Computed properties of Ca3EuBi2Sb4 (Cm)

Ca3EuBi2Sb4 was built from Ca2BiSb2 (Immm; itself a constructed crystal) by replacing 25% of the Ca by Eu in an ordered pattern.

Structure relaxed by PBEsol in the program VASP. Also run on that structure: the hybrid HSE06 (VASP). Relaxed separately: the machine-learned potential PET-OMat-S.

Computing times, on virtual CPUs of a shared Intel Xeon server
Method | k-points | One run
PBEsol (VASP) | 5×5×4 | 16 min on 16 CPUs
r2SCAN (VASP) | 5×5×4 | 27 min on 6 CPUs
HSE06 (VASP) | 6×6×4 | 2.4 h on 16 CPUs
PET-OMat-S | n/a | under 1 s on 1 CPU
One run is the wall time to compute the 10-atom cell from scratch, at fixed geometry with those k-points, plus any analysis of its bands, orbitals and charges, which differs between methods. HSE06 (VASP) takes its exact exchange from every second k-point along each axis.

PBEsol: Without U the 4f levels lie too near the Fermi level. HSE06: An open 4f shell can settle in one of several states. HSE06 tends to make a metal's bands too wide and its moments too large, so a GGA is often nearer to measurement. The density of states is a broadened average over interpolated bands, and can be 20% or more from the value at the Fermi level itself. The spins were started parallel, and another order may lie lower.

The crystal is monoclinic (Cm). Its primitive cell in extended XYZ format, in Å:
10
Lattice="2.1807 3.8391 4.4157 2.1807 -3.8391 4.4157 8.7244 0 -0.0008" pbc="T T T"
Eu 8.728 0 2.48
Ca 4.359 0 2.48
Ca 8.718 0 6.355
Ca 4.367 0 6.353
Sb 10.906 -1.541 4.423
Sb 6.541 -1.535 4.414
Sb 10.906 1.541 4.423
Sb 6.541 1.535 4.414
Bi 6.551 0 8.822
Bi 10.896 0 8.82

At 0 K, PET-OMat-S finds a vibration that is very soft or unstable.

Property | Method and value
Formation energy (eV/atom) | PBEsol gives −0.766, PET-OMat-S gives −0.714
Spin moment per atom (μB) | PBEsol gives 0.67, HSE06 gives 0.69
Volume per atom (Å³) | PBEsol gives 29.58, PET-OMat-S gives 31.17
Density of states within 0.4 eV of E_F (states/eV per atom) | PBEsol gives 0.97, HSE06 gives 0.34

It has no band gap in PBEsol, and the states at the Fermi level are mainly Eu f. It has none in HSE06 either.